Relaxed structures: P63mc CdSe(0001)A on R-3c Al2O3(0001)

4 cells of CdSe(0001)A on 3 of Al2O3(0001), with [2-1-10] along [10-10]; the film is strained by −5.0% and −5.0% in the plane and +4.5% along its normal. The learned potential PET-MAD placed the film on the substrate, for up to three pairs of terminations. DFT then relaxed up to 6 Å on each side of the interface, with the rest of the substrate held and the rest of the film rigid, and the same atoms of each slab alone.

The interface (48 Al, 28 Cd, 72 O and 28 Se atoms), relaxed in r2SCAN+rVV10:
176
Lattice="0 8.2256 0 -7.1236 -4.1128 0 0 0 56" pbc="T T F"
Al -2.374 -1.37 7.313
Al -4.748 2.742 7.313
Al 0.001 2.742 7.313
O -6.32 -2.845 7.506
O -4.053 -1.332 7.505
O -6.249 0.062 7.506
O -1.5 0.062 7.506
O -3.945 1.268 7.506
O -6.427 2.781 7.505
O -1.678 2.781 7.505
O -3.874 4.175 7.506
O -1.571 5.381 7.506
Al -2.374 1.37 8.388
Al -4.749 5.483 8.388
Al 0 5.483 8.388
Al -4.749 0 8.652
Al 0 0 8.652
Al -2.374 4.112 8.652
O -5.489 -1.463 9.652
O -3.112 0.089 9.652
O -5.646 1.371 9.653
O -0.896 1.371 9.653
O -3.115 2.649 9.652
O -5.486 4.202 9.652
O -0.737 4.202 9.652
O -3.271 5.484 9.653
O -0.74 6.762 9.652
Al -4.749 2.741 10.527
Al 0 2.741 10.527
Al -2.374 6.854 10.527
Al -4.749 -2.742 10.984
Al -2.375 1.371 10.984
Al 0 5.484 10.984
O -6.396 -2.631 11.829
O -3.829 -1.371 11.829
O -6.396 -0.111 11.829
O -1.647 -0.111 11.829
O -4.022 1.482 11.829
O -6.203 2.742 11.829
O -1.454 2.742 11.829
O -4.022 4.001 11.829
O -1.647 5.595 11.829
Al -4.749 0 12.668
Al 0 0 12.668
Al -2.374 4.113 12.668
Al -2.374 -1.371 13.15
Al -4.749 2.742 13.15
Al 0 2.742 13.15
O -5.476 -1.259 13.988
O -3.295 0 13.988
O -5.476 1.26 13.988
O -0.727 1.259 13.988
O -3.102 2.853 13.988
O -5.669 4.113 13.988
O -0.92 4.113 13.988
O -3.102 5.372 13.988
O -0.727 6.966 13.988
Al -4.749 -2.742 14.826
Al -2.374 1.371 14.826
Al 0 5.484 14.826
Al -4.749 0 15.309
Al 0 0 15.309
Al -2.374 4.113 15.309
O -6.203 -2.742 16.147
O -4.022 -1.482 16.147
O -6.396 0.111 16.147
O -1.647 0.111 16.147
O -3.829 1.371 16.147
O -6.396 2.63 16.147
O -1.647 2.631 16.147
O -4.022 4.224 16.147
O -1.454 5.484 16.147
Al -2.374 -1.371 16.985
Al -4.749 2.742 16.985
Al 0 2.742 16.985
Al -4.749 -2.742 17.468
Al -2.374 1.371 17.468
Al 0 5.484 17.468
O -5.669 -1.371 18.306
O -3.102 -0.111 18.306
O -5.476 1.482 18.306
O -0.727 1.482 18.306
O -3.295 2.742 18.306
O -5.476 4.001 18.306
O -0.727 4.001 18.306
O -3.102 5.595 18.306
O -0.92 6.855 18.306
Al -4.724 -0.003 19.168
Al -2.385 4.138 19.172
Al -0.016 8.204 19.169
Al -7.123 -1.371 19.488
Al -2.376 -1.372 19.653
Al -4.748 2.743 19.651
O -6.406 -2.752 20.544
O -4.025 -1.27 20.458
O -6.286 -0.054 20.527
O -1.46 0.008 20.461
O -4.02 1.259 20.492
O -1.553 2.804 20.542
O -6.397 2.855 20.493
O -3.828 4.113 20.502
O -1.637 5.371 20.457
Al -2.39 1.312 21.527
Al -4.69 5.503 21.543
Al -0.042 5.521 21.521
Al -4.692 -0.018 21.792
Al -2.388 4.173 21.807
Al -0.042 8.18 21.798
Al -0.001 2.734 21.989
O -5.493 -1.415 22.578
O -5.609 1.315 22.633
O -0.859 1.348 22.599
O -3.091 2.708 22.648
O -0.768 4.176 22.581
O -3.142 0.052 22.658
O -5.555 4.191 22.655
O -3.217 5.49 22.664
O -0.762 6.799 22.653
Al -4.754 2.732 23.18
Al -2.369 -1.361 23.398
Cd -6.26 0.478 24.807
Cd -2.114 2.45 24.825
Cd -6.037 -3.232 24.887
Se -4.517 -1.299 25.516
Se -1.322 0.117 25.501
Se -1.564 4.87 25.523
Se -4.78 2.649 25.587
Cd -4.825 -1.467 28.082
Cd -1.343 0.363 28.112
Cd -1.336 4.628 28.089
Cd -4.845 2.629 28.386
Se -6.085 -3.491 29.178
Se -6.091 0.524 29.197
Se -2.405 2.512 29.185
Se -2.522 6.615 29.27
Cd -6.045 0.527 31.836
Cd -2.484 2.584 31.836
Cd -6.045 4.64 31.836
Cd -2.484 6.696 31.836
Se -4.858 -1.528 32.896
Se -1.296 0.528 32.896
Se -4.858 2.584 32.896
Se -1.296 4.641 32.896
Cd -4.857 -1.529 35.523
Cd -1.295 0.528 35.523
Cd -4.857 2.584 35.523
Cd -1.295 4.641 35.523
Se -6.045 0.529 36.581
Se -2.483 2.585 36.581
Se -6.045 4.641 36.581
Se -2.483 6.698 36.581
Cd -6.045 0.527 39.203
Cd -2.484 2.584 39.203
Cd -6.045 4.64 39.203
Cd -2.484 6.696 39.203
Se -4.858 -1.528 40.263
Se -1.296 0.528 40.263
Se -4.858 2.584 40.263
Se -1.296 4.641 40.263
Cd -4.857 -1.529 42.89
Cd -1.295 0.528 42.89
Cd -4.857 2.584 42.89
Cd -1.295 4.641 42.89
Se -2.484 2.579 43.902
Se -6.049 4.641 43.941
Se -2.483 6.703 43.893
Se -6.036 0.528 44.003
Cd -2.42 -1.375 46.504
Cd -2.431 2.431 46.517
Cd -5.839 0.547 46.637
Cd -6.212 4.635 46.581
Se -1.221 4.639 47.475
Se -4.831 -1.597 47.745
Se -1.334 0.525 47.839
Se -4.828 2.666 47.778
Cd -3.456 4.665 48.711

The strained slab of P63mc CdSe(0001)A alone (28 Cd and 28 Se atoms), relaxed in r2SCAN+rVV10:
56
Lattice="0 8.2256 0 -7.1236 -4.1128 0 0 0 38.4" pbc="T T F"
Cd -6.18 -3.394 7.555
Se -4.493 -1.528 7.614
Se -1.514 0.164 7.611
Cd -6.153 0.353 7.564
Cd -2.254 2.572 7.557
Se -1.487 4.967 7.616
Se -4.855 2.594 7.668
Cd -4.82 -1.546 10.24
Cd -1.339 0.458 10.238
Cd -1.334 4.673 10.242
Cd -4.865 2.572 10.334
Se -6.07 0.488 11.321
Se -2.456 2.568 11.321
Se -6.076 4.653 11.322
Se -2.499 6.68 11.392
Cd -6.053 0.507 13.965
Cd -2.491 2.563 13.965
Cd -6.053 4.62 13.965
Cd -2.491 6.676 13.965
Se -4.865 -1.549 15.025
Se -1.303 0.508 15.025
Se -4.865 2.564 15.025
Se -1.303 4.62 15.025
Cd -4.865 -1.549 17.652
Cd -1.303 0.507 17.652
Cd -4.865 2.564 17.652
Cd -1.303 4.62 17.652
Se -6.052 0.508 18.71
Se -2.49 2.564 18.71
Se -6.052 4.621 18.71
Se -2.49 6.677 18.71
Cd -6.053 0.507 21.332
Cd -2.491 2.563 21.332
Cd -6.053 4.62 21.332
Cd -2.491 6.676 21.332
Se -4.865 -1.549 22.392
Se -1.303 0.508 22.392
Se -4.865 2.564 22.392
Se -1.303 4.62 22.392
Cd -4.865 -1.549 25.019
Cd -1.303 0.507 25.019
Cd -4.865 2.564 25.019
Cd -1.303 4.62 25.019
Se -2.492 2.559 26.031
Se -2.491 6.683 26.022
Se -6.043 0.508 26.132
Se -6.057 4.62 26.07
Cd -2.427 -1.395 28.633
Cd -2.439 2.411 28.646
Cd -6.22 4.615 28.71
Cd -5.847 0.527 28.766
Se -1.229 4.619 29.604
Se -4.839 -1.618 29.874
Se -4.836 2.646 29.907
Se -1.342 0.504 29.968
Cd -3.464 4.644 30.84

The interface (48 Al, 28 Cd, 72 O and 28 Se atoms), relaxed in r2SCAN+rVV10:
176
Lattice="0 8.2256 0 -7.1236 -4.1128 0 0 0 57.6" pbc="T T F"
Al -2.374 -1.37 7.198
Al -4.748 2.742 7.198
Al 0.001 2.742 7.198
O -6.32 -2.845 7.391
O -4.053 -1.332 7.39
O -6.249 0.062 7.39
O -1.5 0.062 7.39
O -3.945 1.268 7.391
O -6.427 2.781 7.39
O -1.678 2.781 7.39
O -3.874 4.175 7.39
O -1.571 5.381 7.391
Al -2.374 1.37 8.273
Al -4.749 5.483 8.273
Al 0 5.483 8.273
Al -4.749 0 8.536
Al 0 0 8.536
Al -2.374 4.112 8.536
O -5.489 -1.463 9.537
O -3.112 0.089 9.537
O -5.646 1.371 9.538
O -0.896 1.371 9.538
O -3.115 2.649 9.537
O -5.486 4.202 9.537
O -0.737 4.202 9.537
O -3.271 5.484 9.538
O -0.74 6.762 9.537
Al -4.749 2.741 10.412
Al 0 2.741 10.412
Al -2.374 6.854 10.412
Al -4.749 -2.742 10.869
Al -2.375 1.371 10.869
Al 0 5.484 10.869
O -6.396 -2.631 11.714
O -3.829 -1.371 11.714
O -6.396 -0.111 11.714
O -1.647 -0.111 11.714
O -4.022 1.482 11.714
O -6.203 2.742 11.714
O -1.454 2.742 11.714
O -4.022 4.001 11.714
O -1.647 5.595 11.714
Al -4.749 0 12.552
Al 0 0 12.552
Al -2.374 4.113 12.552
Al -2.374 -1.371 13.035
Al -4.749 2.742 13.035
Al 0 2.742 13.035
O -5.476 -1.259 13.873
O -3.295 0 13.873
O -5.476 1.26 13.873
O -0.727 1.259 13.873
O -3.102 2.853 13.873
O -5.669 4.113 13.873
O -0.92 4.113 13.873
O -3.102 5.372 13.873
O -0.727 6.966 13.873
Al -4.749 -2.742 14.711
Al -2.374 1.371 14.711
Al 0 5.484 14.711
Al -4.749 0 15.194
Al 0 0 15.194
Al -2.374 4.113 15.194
O -6.203 -2.742 16.032
O -4.022 -1.482 16.032
O -6.396 0.111 16.032
O -1.647 0.111 16.032
O -3.829 1.371 16.032
O -6.396 2.63 16.032
O -1.647 2.631 16.032
O -4.022 4.224 16.032
O -1.454 5.484 16.032
Al -2.374 -1.371 16.87
Al -4.749 2.742 16.87
Al 0 2.742 16.87
Al -4.749 -2.742 17.352
Al -2.374 1.371 17.352
Al 0 5.484 17.352
O -5.669 -1.371 18.19
O -3.102 -0.111 18.19
O -5.476 1.482 18.19
O -0.727 1.482 18.19
O -3.295 2.742 18.19
O -5.476 4.001 18.19
O -0.727 4.001 18.19
O -3.102 5.595 18.19
O -0.92 6.855 18.19
Al -4.749 0.011 19.044
Al -7.114 4.107 19.043
Al -2.385 4.107 19.044
Al -2.375 -1.371 19.465
Al -4.749 2.742 19.516
Al 0 2.742 19.482
O -4.009 1.26 20.345
O -6.403 2.842 20.345
O -3.836 4.124 20.345
O -6.396 -2.825 20.374
O -3.982 -1.29 20.4
O -6.229 -0.013 20.375
O -1.501 -0.019 20.399
O -1.624 2.838 20.375
O -1.643 5.423 20.401
Al -7.105 1.386 21.389
Al -2.397 1.381 21.39
Al -4.747 5.46 21.389
Al -4.75 0.019 21.651
Al -7.108 4.105 21.65
Al -2.391 4.102 21.652
Al -2.374 -1.37 22.389
O -5.439 -1.408 22.522
O -3.186 0.11 22.533
O -5.615 1.332 22.488
O -0.876 1.303 22.522
O -3.096 2.697 22.489
O -5.539 4.197 22.486
O -0.809 4.22 22.522
O -3.251 5.413 22.531
O -0.686 6.818 22.533
Al 0 2.742 22.562
Al -4.75 2.743 22.928
Se -4.77 2.753 25.359
Cd -3.63 0.822 26.783
Cd -7.015 2.765 26.791
Cd -3.658 4.696 26.793
Se -2.4 -1.359 27.605
Cd -0.002 2.805 27.924
Se -5.875 0.833 28.247
Se -2.489 2.763 28.223
Se -5.919 4.74 28.218
Cd -2.41 -1.353 30.588
Cd -5.966 -3.42 30.803
Cd -5.968 0.713 30.823
Cd -2.423 2.76 30.807
Se -3.596 0.706 31.814
Se -0.035 2.763 31.814
Se -3.596 4.819 31.814
Se -0.035 6.875 31.814
Cd -3.597 0.705 34.437
Cd -0.036 2.761 34.437
Cd -3.597 4.817 34.437
Cd -0.036 6.874 34.437
Se -5.971 -3.407 35.497
Se -2.41 -1.351 35.497
Se -5.971 0.706 35.497
Se -2.41 2.762 35.497
Cd -5.971 -3.408 38.124
Cd -2.409 -1.351 38.124
Cd -5.971 0.705 38.124
Cd -2.409 2.762 38.124
Se -3.596 0.706 39.182
Se -0.035 2.763 39.182
Se -3.596 4.819 39.182
Se -0.035 6.875 39.182
Cd -3.597 0.705 41.804
Cd -0.036 2.761 41.804
Cd -3.597 4.817 41.804
Cd -0.036 6.874 41.804
Se -5.971 -3.407 42.864
Se -2.41 -1.351 42.864
Se -5.971 0.706 42.864
Se -2.41 2.762 42.864
Cd -5.97 -3.401 45.486
Cd -2.405 -1.357 45.489
Cd -5.986 0.709 45.489
Cd -2.4 2.776 45.488
Se -3.598 0.711 46.477
Se -0.031 2.759 46.569
Se -3.604 4.821 46.565
Se -0.033 6.887 46.563
Cd -3.595 0.711 49.103
Cd -0.248 3.115 49.159
Cd -3.183 4.825 49.154
Cd -0.238 6.523 49.151
Se -2.444 -1.277 50.356
Se -5.894 0.704 50.353
Se -2.455 2.701 50.362

The strained slab of P63mc CdSe(0001)A alone (28 Cd and 28 Se atoms), relaxed in r2SCAN+rVV10:
56
Lattice="0 8.2256 0 -7.1236 -4.1128 0 0 0 38.4" pbc="T T F"
Se -2.391 -1.269 6.587
Cd -3.401 0.48 8.355
Cd -3.379 5.261 8.448
Cd -0.384 6.947 8.373
Cd -0.027 2.837 9.229
Se -5.87 0.933 9.373
Se -2.578 2.856 9.377
Se -5.869 4.749 9.378
Se -2.368 -1.195 10.094
Cd -5.976 -3.412 12.095
Cd -5.97 0.736 12.1
Cd -2.436 2.771 12.099
Cd -2.423 -1.348 12.569
Se -3.608 0.717 13.265
Se -0.046 2.774 13.265
Se -3.608 4.83 13.265
Se -0.046 6.886 13.265
Cd -3.609 0.716 15.888
Cd -0.047 2.772 15.888
Cd -3.609 4.829 15.888
Cd -0.047 6.885 15.888
Se -5.983 -3.396 16.948
Se -2.421 -1.34 16.948
Se -5.983 0.717 16.948
Se -2.421 2.773 16.948
Cd -5.983 -3.396 19.575
Cd -2.421 -1.34 19.575
Cd -5.983 0.716 19.575
Cd -2.421 2.773 19.575
Se -3.608 0.717 20.633
Se -0.046 2.774 20.633
Se -3.608 4.83 20.633
Se -0.046 6.886 20.633
Cd -3.609 0.716 23.255
Cd -0.047 2.772 23.255
Cd -3.609 4.829 23.255
Cd -0.047 6.885 23.255
Se -5.983 -3.396 24.315
Se -2.421 -1.34 24.315
Se -5.983 0.717 24.315
Se -2.421 2.773 24.315
Cd -5.981 -3.39 26.936
Cd -2.417 -1.345 26.94
Cd -5.997 0.72 26.94
Cd -2.411 2.787 26.939
Se -3.61 0.723 27.928
Se -0.042 2.77 28.02
Se -3.615 4.832 28.016
Se -0.044 6.898 28.015
Cd -3.606 0.722 30.554
Cd -0.259 3.126 30.61
Cd -3.195 4.836 30.605
Cd -0.25 6.534 30.602
Se -2.456 -1.265 31.807
Se -5.906 0.715 31.804
Se -2.466 2.712 31.813
